Relaxed structures: amorphous SiO2/HfO2 with an oxide layer of 75% Nd and 25% Hg

Each slab has the added oxide between SiO2 below and HfO2 above. Learned potentials melted, quenched and relaxed it. DFT then relaxed only its middle, for up to 12 steps.

A slab (Hf24Hg2Nd6O107Si24), relaxed in r2SCAN:
163
Lattice="10.5 0 0 0 10.5 0 0 0 29" pbc="T T F"
O 8.241 4.316 5.144
O 5.349 4.508 5.277
O 0.232 5.026 5.263
O 10.277 2.437 5.665
O 2.716 5.594 5.677
O 0.695 7.567 5.734
Si 9.689 3.949 5.849
O 0.072 10.287 5.912
Si 6.854 4.629 5.959
O 8.18 1.117 6.106
Si 1.188 6.043 6.081
O 2.595 9.152 6.093
Si 3.985 4.705 6.202
O 5.634 1.477 6.325
O 3.477 3.138 6.441
Si 0.996 9.025 6.4
Si 9.772 1.103 6.464
O 6.851 6.189 6.468
O 5.046 8.304 6.905
Si 7.044 1.832 7.021
Si 4.295 1.884 7.138
O 6.988 3.467 7.11
Si 3.743 9.258 7.242
Si 5.669 6.847 7.408
O 3.729 0.395 7.455
O 9.613 4.097 7.477
O 4.532 5.652 7.453
O 0.929 5.877 7.692
O 0.747 9.041 8.011
O 9.845 1.242 8.115
O 7.288 1.22 8.517
O 4.702 2.615 8.522
Si 10.188 5.199 8.515
O 3.22 8.6 8.635
O 8.946 6.193 8.8
O 6.398 7.083 8.833
Si 8.721 1.354 9.267
Si 1.724 8.824 9.256
O 6.319 4.658 9.536
Si 7.358 6.011 9.593
Si 4.968 3.695 9.726
O 0.691 4.61 9.753
O 3.488 4.441 9.876
O 8.834 2.746 10.091
O 1.117 7.611 10.154
O 1.785 10.117 10.225
O 8.871 0.125 10.305
Si 2.064 4.516 10.66
Hg 5.413 9.86 10.924
O 5.217 2.786 11.083
O 7.607 6.514 11.072
Si 8.752 3.142 11.685
O 2.028 3.275 11.735
O 2.132 5.818 11.715
Si 1.341 7.25 11.724
Si 1.653 10.053 11.841
Si 9.077 0.177 11.912
O 7.374 3.847 12.084
O 9.867 4.148 12.126
O 0.097 10.229 12.224
O 2.162 8.559 12.319
O 2.572 0.741 12.414
O 8.72 1.671 12.44
Si 5.852 3.481 12.437
O 5.004 4.857 12.473
O 0.07 6.989 12.668
O 8.063 9.719 12.697
Nd 8.341 7.439 12.891
Si 2.233 2.229 12.967
O 0.792 2.302 13.763
O 5.944 2.576 13.799
Nd 0.539 4.829 13.841
Hg 4.869 6.309 13.772
O 3.311 2.671 14.047
Nd 7.217 0.561 14.645
O 7.538 6.215 14.746
O 1.308 10.489 14.835
O 6.964 8.729 15.047
O 9.317 1.021 15.106
Si 0.389 1.285 15.051
O 4.396 7.572 15.243
Hf 4.648 2.721 15.538
O 9.73 4.39 15.56
O 4.984 0.625 15.697
O 1.945 4.637 15.72
O 9.305 7.879 15.74
Nd 3.151 9.639 15.746
Si 7.737 7.503 15.769
O 4.895 4.677 15.854
O 2.069 7.549 15.989
O 0.862 2.063 16.411
Hf 3.3 5.985 16.375
O 6.569 2.337 16.538
Nd 7.608 4.463 16.486
Hf 0.497 4.291 17.206
O 7.165 6.967 17.211
O 4.063 2.382 17.573
Nd 0.372 8.106 17.586
O 1.801 10.112 17.677
O 9.726 5.911 17.805
O 6.913 9.805 17.843
Hf 5.634 0.974 17.932
O 9.42 2.93 17.854
O 4.439 6.627 17.931
O 4.39 9.677 17.89
O 9.672 10.107 17.949
O 1.984 5.716 18.02
Hf 0.494 1.191 18.294
Hf 5.79 8.138 18.313
O 1.432 3.157 18.643
O 7.317 4.621 18.857
O 7.145 1.345 19.261
Hf 3.194 2.719 19.426
Hf 8.507 6.265 19.414
O 1.958 8.071 19.43
Hf 2.984 9.808 19.419
Hf 8.336 9.921 19.38
Hf 8.357 2.974 19.501
Hf 3.175 6.429 19.5
O 7.175 7.984 19.691
O 1.92 1.01 19.762
O 4.494 1.051 19.811
O 9.628 8.08 19.78
O 4.006 4.546 19.914
O 9.636 1.159 19.95
O 4.467 8.115 19.971
O 9.6 4.628 20.056
O 3.229 2.845 21.586
O 8.479 2.838 21.587
O 3.228 6.34 21.586
O 8.478 6.342 21.586
O 3.227 9.838 21.585
O 8.477 9.841 21.587
O 0.509 2.839 21.782
O 5.757 2.84 21.784
O 0.507 6.335 21.783
O 5.757 6.341 21.781
O 0.505 9.838 21.783
O 5.758 9.841 21.783
Hf 4.646 1.089 22.067
Hf 9.894 1.09 22.069
Hf 4.643 4.59 22.069
Hf 9.894 4.587 22.069
Hf 4.643 8.091 22.068
Hf 9.893 8.087 22.068
Hf 1.981 2.839 23.172
Hf 7.231 2.839 23.173
Hf 1.981 6.337 23.172
Hf 7.229 6.34 23.171
Hf 1.98 9.838 23.17
Hf 7.231 9.84 23.174
O 3.277 1.091 23.538
O 8.528 1.093 23.544
O 3.277 4.593 23.544
O 8.525 4.59 23.541
O 3.278 8.089 23.543
O 8.529 8.09 23.544
O 0.836 1.089 23.595
O 6.085 1.089 23.598
O 0.834 4.588 23.599
O 6.084 4.591 23.596
O 0.837 8.088 23.593
O 6.086 8.092 23.595

A slab (Hf24Hg2Nd6O107Si24), relaxed in r2SCAN:
163
Lattice="10.5 0 0 0 10.5 0 0 0 29" pbc="T T F"
O 3.003 5.303 5.026
O 2.218 7.992 5.059
O 0.328 6.162 5.259
O 0.389 10.054 5.296
O 3.007 0.001 5.589
O 3.948 2.685 5.58
Si 1.937 6.441 5.564
O 8.006 0.011 5.717
O 5.602 4.932 5.806
O 9.13 8.247 5.785
Si 1.809 9.397 5.821
Si 4.059 4.326 5.872
O 8.254 5.712 6.024
Si 9.542 6.713 6.137
Si 9.46 9.825 6.08
Si 3.913 1.186 6.298
O 5.473 0.71 6.454
Si 6.841 5.403 6.803
Si 6.946 0.243 6.96
O 2.064 6.485 7.189
O 3.537 4.511 7.353
O 1.465 8.93 7.384
O 6.519 6.773 7.627
O 9.767 10.467 7.57
O 3.166 1.264 7.744
O 10.076 6.903 7.664
O 6.835 9.361 7.83
O 7.665 1.368 7.912
O 7.048 4.171 7.859
Si 1.074 7.456 8.024
Si 9.141 1.09 8.586
Si 6.793 7.977 8.686
O 10.055 2.446 8.822
Si 3.489 4.335 8.918
O 4.839 3.536 9.232
O 2.073 3.6 9.172
Si 3.108 0.826 9.351
Si 6.445 3.876 9.39
O 8.168 7.879 9.493
O 3.565 9.758 9.483
O 1.315 7.355 9.593
O 5.457 7.963 9.585
Si 0.855 2.716 9.722
O 3.402 5.715 9.751
O 1.585 1.233 9.86
O 9.057 0.428 10.052
O 7.097 2.725 10.267
O 6.439 5.256 10.313
Si 4.379 8.751 10.466
O 4.041 1.396 10.597
Si 2.391 6.647 10.582
O 9.608 6.156 10.853
Si 8.894 7.606 10.896
O 0.283 3.609 10.98
O 3.273 7.838 11.206
O 9.87 8.819 11.375
Si 9.438 10.436 11.549
Si 0.082 5.103 11.625
O 1.57 5.795 11.703
O 5.375 9.28 11.702
Nd 6.209 1.386 11.891
Si 5.953 5.158 11.878
O 7.741 7.706 12.038
O 4.739 4.186 12.205
Hg 2.882 1.842 12.255
O 0.12 0.643 12.372
O 5.474 6.655 12.403
O 8.072 10.498 12.427
Si 6.223 8.081 12.535
O 7.276 4.743 12.746
O 9.941 4.89 13.077
O 1.96 2.627 13.816
Si 8.474 4.829 13.826
O 5.604 1.94 13.897
Hg 10.296 2.22 13.878
O 6.445 8.513 14.045
Nd 3.461 4.417 14.223
Nd 8.763 8.866 14.273
O 8.55 3.358 14.56
O 8.214 6.144 14.749
O 3.481 6.716 14.692
O 0.049 7.162 14.874
O 8.136 0.108 15.575
O 1.622 4.94 15.647
Nd 5.621 6.961 15.642
Nd 6.824 2.211 15.713
Hf 1.932 7.091 15.894
O 4.897 4.462 15.968
O 1.697 9.147 16.032
Si 9.56 6.636 16.117
O 8.611 7.96 16.501
O 9.298 5.068 16.701
O 5.025 8.805 16.658
O 0.806 1.88 16.868
Hf 0.935 3.825 17.134
O 0.32 6.821 17.3
O 3.302 6.428 17.509
Hf 8.153 10.255 17.534
Hf 1.394 10.405 17.456
O 6.251 0.752 17.691
O 8.541 1.812 17.684
O 3.239 0.735 17.805
O 6.58 3.556 17.789
O 6.344 6.076 17.783
Hf 4.665 4.695 17.987
O 2.685 3.66 18.141
Hf 4.774 9.954 18.15
O 10.03 10.101 18.234
Hf 8.233 4.622 18.398
O 10.218 3.811 18.741
O 7.339 8.83 18.745
O 1.887 8.858 18.809
Nd 10.115 7.851 19.223
Hf 9.753 1.907 19.325
Hf 3.126 2.058 19.4
Hf 6.56 2.09 19.356
O 4.794 3.24 19.438
Hf 2.928 7.231 19.355
Hf 6.351 7.292 19.401
O 4.665 8.479 19.488
O 1.226 1.206 19.704
O 8.198 6.177 19.714
O 4.649 5.933 19.798
O 8.128 0.696 19.898
O 4.755 0.787 19.894
O 8.111 3.296 19.887
O 1.269 6.273 19.887
O 2.955 1.993 21.516
O 6.452 1.994 21.512
O 9.953 1.995 21.513
O 2.955 7.24 21.5
O 6.459 7.244 21.499
O 9.962 7.241 21.497
O 2.958 4.711 21.699
O 6.457 4.714 21.691
O 9.957 4.713 21.697
O 2.957 9.966 21.704
O 6.455 9.967 21.707
O 9.958 9.967 21.701
Hf 1.207 0.582 21.995
Hf 4.706 0.583 22
Hf 8.207 0.583 21.996
Hf 1.208 5.828 21.98
Hf 4.707 5.83 21.978
Hf 8.207 5.831 21.977
Hf 2.957 3.246 23.098
Hf 6.456 3.249 23.093
Hf 9.955 3.247 23.095
Hf 2.956 8.489 23.087
Hf 6.457 8.492 23.089
Hf 9.959 8.49 23.085
O 1.202 1.948 23.47
O 4.708 1.951 23.473
O 8.204 1.953 23.469
O 1.207 4.391 23.513
O 4.708 4.395 23.513
O 8.204 4.397 23.512
O 1.207 7.192 23.455
O 4.71 7.198 23.451
O 8.21 7.198 23.451
O 1.207 9.635 23.517
O 4.703 9.638 23.522
O 8.21 9.639 23.517

A slab (Hf24Hg2Nd6O107Si24), relaxed in r2SCAN:
163
Lattice="10.5 0 0 0 10.5 0 0 0 29" pbc="T T F"
O 2.196 9.582 5.046
O 3.457 1.497 5.185
O 4.907 9.695 5.204
O 2.229 6.995 5.331
O 3.56 4.339 5.428
O 10.252 8.343 5.561
Si 3.481 10.419 5.616
Si 1.383 8.343 5.765
O 7.583 8.795 5.816
Si 3.714 2.834 6.115
Si 2.72 5.62 6.095
O 10.402 2.577 6.326
Si 6.082 9.27 6.281
O 9.355 0.16 6.401
O 1.267 4.969 6.415
Si 9.071 9.065 6.472
O 5.261 2.635 6.635
O 6.335 0.138 7.096
Si 0.986 3.529 7.09
O 5.471 8.047 7.145
Si 9.438 1.567 7.182
O 2.467 2.821 7.212
O 7.912 2.169 7.335
O 3.667 6.087 7.341
O 3.37 10.364 7.256
O 1.453 8.596 7.371
Si 6.341 1.71 7.451
O 9.073 8.654 8.061
Si 4.519 7.212 8.153
Si 2.511 9.425 8.274
O 0.241 3.894 8.463
O 10.253 1.353 8.576
O 9.43 6.233 8.801
O 3.45 8.221 8.864
O 5.874 1.913 8.984
O 5.483 6.429 9.187
Si 9.149 7.719 9.367
O 1.779 10.353 9.357
Si 10.069 4.901 9.497
Si 0.531 0.789 9.845
O 7.682 7.761 10.079
O 8.929 4.121 10.383
O 0.73 5.337 10.547
Si 6.388 6.871 10.476
O 10.311 8.034 10.46
Si 5.879 1.563 10.566
O 1.042 2.038 10.762
O 10.014 10.463 10.785
O 5.392 0.094 10.929
O 7.453 1.726 11.057
Hg 4.102 4.419 11.179
O 6.892 5.513 11.22
O 4.913 2.56 11.439
O 5.407 7.689 11.434
Si 8.184 4.696 11.73
Si 10.473 9.158 11.666
Hg 3.247 6.9 11.756
O 1.579 9.529 12.056
Si 0.469 5.362 12.155
Si 0.65 2.327 12.317
O 9.359 5.604 12.428
Si 8.02 1.933 12.56
O 9.648 1.882 12.675
O 0.918 3.882 12.689
O 7.735 3.57 12.83
O 1.318 6.553 12.81
Nd 5.72 9.547 12.853
O 9.685 8.831 12.988
O 1.702 1.493 13.242
Si 2.129 10.409 13.339
O 7.338 0.873 13.562
O 3.73 10.455 13.643
O 4.136 7.787 13.69
O 3.934 5.101 14.048
O 6.377 6.165 14.206
Si 4.811 6.421 14.412
O 1.648 9.69 14.691
Nd 0.183 7.605 14.802
Nd 3.681 3.062 14.964
O 10.089 5.249 15.282
Hf 3.553 8.954 15.428
O 5.644 9.527 15.37
Nd 7.553 4.785 15.643
Nd 7.708 10.373 15.763
O 1.554 3.243 15.886
O 5.693 3.183 15.87
O 4.613 7.036 15.905
O 9.241 2.941 16.002
O 2.102 7.679 16.036
O 8.949 8.425 15.964
Si 0.073 3.921 16.052
O 3.693 1.522 17.432
O 7.533 6.45 17.495
O 3.586 9.306 17.5
O 7.351 1.364 17.586
O 3.751 3.962 17.739
O 0.15 4.088 17.727
O 7.308 3.891 17.843
O 0.225 6.71 17.76
Nd 5.598 7.811 17.82
O 0.266 9.241 17.846
O 7.411 9.27 17.835
O 0.264 1.538 17.875
Hf 5.481 2.706 17.92
O 3.554 6.654 17.997
Hf 9.066 7.933 18.029
Hf 2.04 2.622 18.073
Hf 1.911 7.845 18.085
Hf 8.988 2.565 18.156
Hf 3.771 0.004 19.205
Hf 0.283 0.052 19.333
O 5.473 1.172 19.304
Hf 7.315 5.286 19.332
Hf 7.221 0.043 19.354
Hf 3.772 5.241 19.352
Hf 0.218 5.37 19.367
O 2.119 1.167 19.497
O 5.593 6.288 19.511
O 8.961 1.143 19.596
O 8.988 6.45 19.6
O 5.495 3.808 19.717
O 1.969 3.864 19.708
O 1.938 6.415 19.677
O 2.079 9.155 19.736
O 5.459 9.208 19.746
O 9.058 3.869 19.772
O 9.038 9.129 19.775
O 0.265 5.02 21.442
O 3.764 5.018 21.443
O 7.266 5.02 21.442
O 0.265 10.268 21.424
O 3.761 10.267 21.423
O 7.264 10.267 21.425
O 0.266 2.497 21.633
O 3.769 2.494 21.632
O 7.268 2.496 21.634
O 0.265 7.741 21.625
O 3.766 7.742 21.626
O 7.266 7.741 21.625
Hf 2.018 3.611 21.928
Hf 5.517 3.61 21.929
Hf 9.017 3.612 21.928
Hf 2.016 8.859 21.908
Hf 5.516 8.858 21.908
Hf 9.016 8.857 21.908
Hf 0.267 1.022 23.011
Hf 3.767 1.02 23.011
Hf 7.268 1.022 23.013
Hf 0.266 6.278 23.021
Hf 3.765 6.279 23.022
Hf 7.265 6.278 23.023
O 2.017 2.172 23.448
O 9.017 2.171 23.45
O 2.014 4.986 23.397
O 5.516 4.987 23.397
O 9.014 4.986 23.397
O 2.015 7.428 23.442
O 5.516 7.428 23.444
O 9.015 7.427 23.443
O 2.017 10.233 23.377
O 5.515 10.233 23.375
O 9.019 10.231 23.376
O 5.519 2.171 23.45

A slab (Hf24Hg2Nd6O107Si24), relaxed in r2SCAN:
163
Lattice="10.5 0 0 0 10.5 0 0 0 29" pbc="T T F"
O 2.8 1.732 5.021
O 3.78 4.45 5.114
O 2.109 9.531 5.254
O 5.702 6.305 5.369
O 2.849 6.98 5.446
Si 3.501 2.99 5.803
Si 4.111 5.93 5.765
O 8.087 7.658 5.84
Si 2.239 0.499 5.952
Si 1.842 8.138 6.095
O 8.111 5.045 6.242
Si 7.133 6.383 6.242
O 0.204 7.961 6.152
O 4.866 2.257 6.293
O 0.777 1.049 6.379
O 9.102 10.183 6.357
Si 9.228 8.556 6.609
O 8.94 2.442 6.667
Si 9.775 1.052 6.966
O 2.535 3.349 7.068
O 3.264 0.193 7.233
Si 8.142 3.76 7.267
O 4.159 5.885 7.389
O 6.579 3.515 7.545
O 2.259 8.384 7.664
Si 5.511 2.351 7.768
O 6.653 6.576 7.784
O 4.837 8.443 7.798
Si 3.508 9.333 8.127
Si 5.133 6.892 8.232
O 8.918 8.432 8.2
O 6.283 1.079 8.414
O 9.939 0.973 8.586
Si 2.794 3.078 8.637
O 4.367 2.756 8.837
O 8.663 4.085 8.778
O 1.937 1.803 9.074
O 2.638 4.456 9.507
Si 0.517 1.396 9.726
O 4.752 6.377 9.72
Si 8.333 8.317 9.698
O 3.428 9.517 9.718
O 7.181 9.498 9.834
Si 6.577 0.514 9.945
O 7.863 6.694 9.908
Si 8.256 5.127 9.98
Si 3.448 5.59 10.414
O 0.131 2.756 10.481
O 0.726 0.156 10.726
O 5.205 0.488 10.803
O 7.475 1.595 10.8
O 2.395 6.718 10.837
O 9.451 8.499 10.781
O 7.185 4.263 10.863
O 9.637 5.122 10.865
Si 4.084 9.882 11.16
Nd 0.369 7.031 11.562
Si 10.297 3.786 11.653
Si 7.515 2.894 11.783
O 3.994 4.874 11.777
O 4.842 8.682 11.94
O 2.92 10.434 12.149
Si 1.28 0.045 12.249
O 9.024 3.085 12.397
O 0.909 4.517 12.511
Hg 5.924 5.302 12.766
O 0.815 9.068 12.882
O 6.556 3.068 13.06
O 0.78 1.224 13.153
Si 4.994 8.169 13.487
O 6.334 7.221 13.634
Nd 2.756 5.323 13.761
O 10.296 6.937 13.893
O 3.604 7.504 13.967
Si 0.073 8.58 14.314
O 9.195 9.328 14.534
O 5.322 9.334 14.588
O 9.538 4.371 14.844
O 2.371 3.398 14.918
O 4.877 4.723 15.047
Nd 0.298 2.269 15.065
Si 10.078 5.843 15.202
Nd 7.216 3.525 15.324
O 1.114 8.57 15.479
Nd 7.375 8.553 15.505
Nd 3.092 9.451 15.6
O 1.101 5.844 15.816
O 1.828 0.824 16.012
O 8.5 1.778 16.018
O 8.792 6.539 15.967
O 5.487 2.143 16.087
Hf 3.877 3.367 16.115
O 3.421 7.361 17.544
O 7.357 9.975 17.463
O 3.566 4.802 17.622
O 6.833 4.774 17.61
O 6.81 7.392 17.582
O 0.07 2.222 17.657
Hg 5.369 0.928 17.839
Hf 8.844 0.928 17.799
O 3.206 2.304 17.752
O 10.272 4.927 17.838
O 3.312 10.057 17.783
O 10.427 10.176 17.8
Hf 1.536 6.271 17.889
O 10.357 7.41 17.866
Hf 1.687 0.964 18.052
Hf 5.119 6.267 18.059
Hf 8.65 6.272 18.076
O 8.445 2.497 19.063
Hf 6.921 8.944 19.245
Hf 3.339 3.568 19.335
Hf 10.383 3.558 19.252
Hf 3.395 8.802 19.307
Hf 10.402 8.858 19.315
O 5.2 2.632 19.427
Hf 6.841 3.702 19.362
O 1.691 7.706 19.427
O 5.158 7.732 19.453
O 8.558 7.739 19.506
O 1.609 2.469 19.643
O 1.687 5.023 19.586
O 5.15 5.136 19.735
O 5.249 10.231 19.701
O 8.62 10.297 19.73
O 8.572 5.013 19.759
O 1.647 10.218 19.767
O 3.396 3.902 21.402
O 6.896 3.9 21.404
O 10.395 3.902 21.405
O 3.396 9.15 21.403
O 6.895 9.151 21.403
O 10.394 9.152 21.402
O 3.396 1.177 21.598
O 6.896 1.178 21.6
O 10.395 1.179 21.599
O 3.396 6.428 21.6
O 6.897 6.427 21.6
O 10.397 6.43 21.596
Hf 1.645 0.066 21.885
Hf 5.146 0.065 21.887
Hf 8.644 0.067 21.887
Hf 1.645 5.316 21.888
Hf 5.146 5.316 21.888
Hf 8.646 5.315 21.887
Hf 3.396 2.651 22.986
Hf 6.896 2.653 22.988
Hf 10.396 2.651 22.988
Hf 3.396 7.902 22.987
Hf 6.897 7.9 22.987
Hf 10.396 7.901 22.985
O 1.645 1.505 23.41
O 5.146 1.505 23.412
O 8.646 1.507 23.412
O 1.649 3.946 23.36
O 5.142 3.946 23.36
O 8.642 3.947 23.362
O 1.645 6.755 23.412
O 5.146 6.755 23.412
O 8.648 6.755 23.412
O 1.644 9.196 23.358
O 5.145 9.196 23.36
O 8.644 9.196 23.36

A slab (Hf24Hg2Nd6O107Si24), relaxed in r2SCAN:
163
Lattice="10.5 0 0 0 10.5 0 0 0 30" pbc="T T F"
O 2.996 5.014 5.418
O 5.366 3.873 5.819
O 5.246 6.572 5.759
Si 4.455 5.193 6.121
O 0.257 4.085 6.383
O 7.318 8.254 6.354
Si 1.819 4.564 6.486
O 7.016 1.911 6.558
O 10.146 8.079 6.708
Si 5.887 7.631 6.844
O 3.101 0.407 6.939
O 2.465 3.141 7.007
Si 5.922 2.995 7.079
O 1.563 6.036 7.149
O 4.772 8.794 7.096
Si 8.675 8.676 7.191
O 8.685 10.321 7.24
O 2.119 8.527 7.525
Si 8.118 1.306 7.592
Si 0.922 7.451 7.588
Si 3.167 1.871 7.687
O 9.255 2.443 7.703
Si 3.418 9.474 7.672
O 4.739 2.2 7.835
Si 10.026 3.853 7.836
O 4.248 5.209 7.779
O 6.521 4.073 8.17
O 9.201 5.213 8.236
O 6.17 6.789 8.217
O 8.483 7.932 8.617
Si 5.619 5.339 8.689
O 7.323 1.287 9.006
O 0.644 3.569 8.99
O 2.486 1.594 9.143
Si 9.276 6.598 9.135
O 0.328 7.123 9.082
O 3.622 9.763 9.275
Si 1.877 2.973 9.824
O 9.414 0.043 9.973
O 2.792 4.144 10.339
O 5.332 5.516 10.26
Si 8.141 0.991 10.367
O 8.996 6.234 10.677
Si 2.914 9.229 10.685
O 1.342 9.797 10.768
O 8.84 2.329 11.009
O 2.897 7.669 10.961
Si 10.303 9.936 11.199
O 7.282 0.27 11.546
O 6.93 7.428 11.466
Si 6.068 6.025 11.642
O 9.549 8.587 11.633
Si 8.538 7.33 11.809
O 3.674 10.085 11.873
Hg 2.103 1.841 11.962
Nd 2.91 5.659 12.047
O 6.908 4.732 12.128
O 10.183 0.575 12.405
Si 9.385 2.026 12.519
O 4.963 6.395 12.759
O 10.448 3.111 13.036
Si 7.058 0.605 13.143
O 5.474 0.871 13.312
O 8.021 1.925 13.41
O 3.65 3.552 13.427
O 8.542 6.974 13.36
Si 4.121 10.442 13.402
O 1.193 5.378 13.662
O 2.951 1.036 13.889
Hg 6.268 4.242 13.974
O 7.528 10.031 14.246
Si 0.623 3.986 14.261
O 4.309 9.169 14.353
Nd 6.425 7.804 14.526
Si 3.219 2.562 14.644
O 1.074 8.698 14.591
O 1.686 3.056 15.082
Nd 10.01 6.819 15.113
O 9.899 4.37 15.238
O 10.264 0.713 15.603
Si 0.372 9.718 15.644
O 4.903 6.608 15.743
O 4.135 2.259 15.879
O 6.205 4.043 15.973
O 7.779 6.073 16.025
Nd 2.968 7.905 16.031
O 9.473 8.907 16.06
Hf 8.197 0.058 16.37
O 7.936 2.09 16.36
Hf 8.28 4.081 16.454
O 6.649 9.063 16.503
O 1.203 6.428 16.729
O 1.389 9.608 16.945
Hf 5.838 5.794 17.303
Nd 5.63 2.309 17.616
Nd 0.567 1.978 18.018
O 9.812 4.127 18.039
O 7.034 0.397 18.09
O 4.588 4.434 18.142
O 4.182 7.753 18.052
O 4.432 0.216 18.18
O 9.49 0.219 18.168
O 7.241 4.334 18.172
O 9.558 7.461 18.393
Hf 5.828 9.201 18.379
Hf 0.461 5.906 18.527
O 6.668 7.207 18.539
Hf 0.32 9.156 18.719
O 2.603 2.383 18.84
O 1.533 7.645 19.298
O 1.488 0.1 19.451
O 1.947 5.069 19.465
Hf 3.359 0.648 19.789
Hf 8.257 0.566 19.845
Hf 8.426 3.922 19.826
Hf 3.547 3.986 19.787
O 7.257 2.29 19.872
Hf 3.408 7.412 19.878
Hf 8.2 7.455 19.907
O 7.139 9.266 19.981
O 9.793 2.219 20.163
O 9.78 5.688 20.324
O 4.318 9.198 20.3
O 4.551 2.238 20.368
O 7.391 5.652 20.372
O 4.447 5.796 20.392
O 9.666 9.241 20.377
O 3.306 0.5 21.997
O 8.557 0.501 21.986
O 3.308 3.979 21.996
O 8.558 3.978 21.988
O 3.32 7.489 21.992
O 8.571 7.489 21.983
O 0.588 0.491 22.193
O 5.835 0.491 22.192
O 0.588 3.984 22.194
O 5.837 3.984 22.192
O 0.598 7.487 22.183
O 5.846 7.488 22.18
Hf 4.719 2.238 22.483
Hf 9.971 2.237 22.476
Hf 4.731 5.737 22.474
Hf 9.984 5.735 22.47
Hf 4.731 9.238 22.476
Hf 9.984 9.238 22.468
Hf 2.061 0.489 23.584
Hf 7.314 0.49 23.575
Hf 2.063 3.984 23.583
Hf 7.314 3.984 23.576
Hf 2.069 7.486 23.577
Hf 7.321 7.487 23.568
O 3.365 5.737 23.947
O 8.616 5.736 23.938
O 3.365 9.24 23.948
O 8.616 9.241 23.937
O 0.913 2.237 24.006
O 3.357 2.24 23.965
O 6.166 2.239 24.005
O 8.608 2.239 23.956
O 0.924 5.74 24.001
O 6.176 5.742 23.996
O 0.923 9.234 23.999
O 6.177 9.235 23.998

A slab (Hf24Hg2Nd6O107Si24), relaxed in r2SCAN:
163
Lattice="10.5 0 0 0 10.5 0 0 0 30" pbc="T T F"
O 10.183 8.895 5.441
O 0.717 1.18 5.665
O 9.416 6.224 5.713
O 10.373 3.712 5.79
O 7.665 4.291 6.062
Si 0.645 10.102 6.136
O 4.187 0.811 6.159
O 5.076 3.48 6.204
Si 9.2 7.764 6.207
O 2.51 2.918 6.341
O 7.568 8.087 6.261
O 2.205 9.547 6.292
Si 9.216 4.729 6.366
Si 0.905 2.618 6.467
O 4.89 8.663 6.614
Si 3.995 2.358 6.733
Si 6.223 4.49 6.81
O 5.842 6.102 6.772
Si 3.746 9.859 6.833
Si 6.169 7.696 7.07
O 10.27 10.38 7.47
O 9.73 7.758 7.742
O 9.373 4.705 7.996
O 0.59 2.769 8.087
O 6.368 3.982 8.338
O 4.166 2.169 8.354
Si 9.988 9.17 8.484
O 3.679 10.112 8.453
O 6.127 0.39 8.635
O 6.428 7.874 8.694
Si 10.389 3.931 9.009
Si 4.596 0.791 9.116
O 0.977 9.071 9.104
O 8.571 9.499 9.161
Si 6.919 9.432 9.281
Si 7.265 3.69 9.725
O 8.947 3.44 9.837
O 1.052 4.639 9.857
O 2.357 6.967 9.859
O 6.654 2.291 10.335
Si 1.441 8.19 10.4
O 3.72 4.835 10.519
O 6.558 4.863 10.637
Si 2.256 5.511 10.587
O 4.4 1.067 10.682
O 6.697 9.424 10.88
O 0.069 7.487 11.035
Si 5.127 4.837 11.412
Si 5.56 1.908 11.48
O 2.103 9.013 11.627
Hg 8.826 1.208 11.959
O 5.021 3.29 12.147
O 1.71 5.818 12.109
O 8.1 3.106 12.328
O 4.603 9.089 12.32
O 9.716 5.273 12.425
Si 0.232 6.523 12.398
Si 6.096 9.674 12.384
O 6.108 0.838 12.564
O 5.028 5.841 12.612
Hg 9.755 9.434 12.714
Si 3.116 9.256 12.923
Si 8.974 4.071 13.231
O 2.917 0.154 13.631
O 10.489 7.569 13.616
O 6.917 9.084 13.618
O 10.17 3.151 13.982
O 2.942 8.105 14.068
Nd 4.319 4.548 14.344
O 7.986 4.767 14.311
O 0.025 0.251 14.483
O 2.604 3.062 14.582
Si 9.923 1.705 14.942
O 2.35 5.702 14.933
O 8.359 1.679 15.125
Si 2.916 7.165 15.385
Hf 1.175 4.066 15.518
Nd 2.652 0.967 15.681
Si 8.534 5.437 15.705
O 10.165 5.522 15.682
O 8.009 6.955 15.845
Nd 6.276 8.526 15.767
O 4.435 6.835 15.899
O 0.473 2.154 16.093
Nd 10.047 8.272 16.071
O 5.04 3.54 16.21
O 1.825 7.689 16.484
Nd 6.8 2.244 16.598
O 4.772 10.412 16.56
O 8.032 4.406 16.828
O 8.01 9.585 16.827
O 1.308 9.793 16.753
O 1.988 4.03 17.298
Nd 4.654 4.861 18.097
O 2.823 0.981 18.447
O 9.988 8.707 18.442
O 6.517 0.885 18.543
O 6.596 6.096 18.546
O 6.56 3.451 18.584
O 9.852 3.502 18.645
O 9.873 6.045 18.6
Hf 4.64 10.261 18.555
O 9.888 0.7 18.699
O 2.692 6.011 18.692
Hf 8.198 9.964 18.788
Hf 8.171 4.699 18.924
Hf 0.996 4.787 18.873
O 6.012 8.818 18.852
Hf 1.167 9.971 18.882
O 3.172 8.941 19.032
O 4.438 3.289 19.909
Hf 9.881 2.129 20.134
Hf 6.493 7.295 20.099
Hf 9.888 7.404 20.111
Hf 2.916 2.065 20.18
Hf 6.404 2.184 20.153
O 1.316 3.287 20.185
Hf 2.769 7.302 20.154
O 8.18 8.54 20.234
O 1.08 8.546 20.344
O 4.661 0.739 20.531
O 8.144 3.301 20.478
O 1.165 0.751 20.588
O 8.105 0.79 20.579
O 1.066 6.024 20.633
O 8.164 6.027 20.612
O 4.645 6.479 20.55
O 2.887 1.959 22.267
O 6.387 1.956 22.268
O 9.893 1.961 22.269
O 2.886 7.208 22.266
O 6.39 7.205 22.264
O 9.898 7.211 22.267
O 2.884 4.681 22.464
O 6.386 4.679 22.461
O 9.887 4.682 22.461
O 2.888 9.932 22.467
O 6.387 9.929 22.461
O 9.889 9.931 22.466
Hf 4.635 5.793 22.746
Hf 8.136 5.794 22.748
Hf 1.138 0.547 22.754
Hf 4.637 0.545 22.753
Hf 8.137 0.543 22.753
Hf 1.136 5.798 22.75
Hf 2.883 3.208 23.853
Hf 6.384 3.207 23.852
Hf 9.887 3.21 23.853
Hf 2.888 8.457 23.853
Hf 6.387 8.455 23.851
Hf 9.89 8.459 23.855
O 1.137 1.917 24.226
O 4.635 1.912 24.226
O 8.133 1.912 24.224
O 1.137 7.165 24.227
O 4.638 7.16 24.22
O 8.138 7.162 24.22
O 1.133 4.359 24.279
O 4.635 4.353 24.274
O 8.135 4.354 24.275
O 1.139 9.607 24.283
O 4.639 9.602 24.278
O 8.136 9.603 24.279
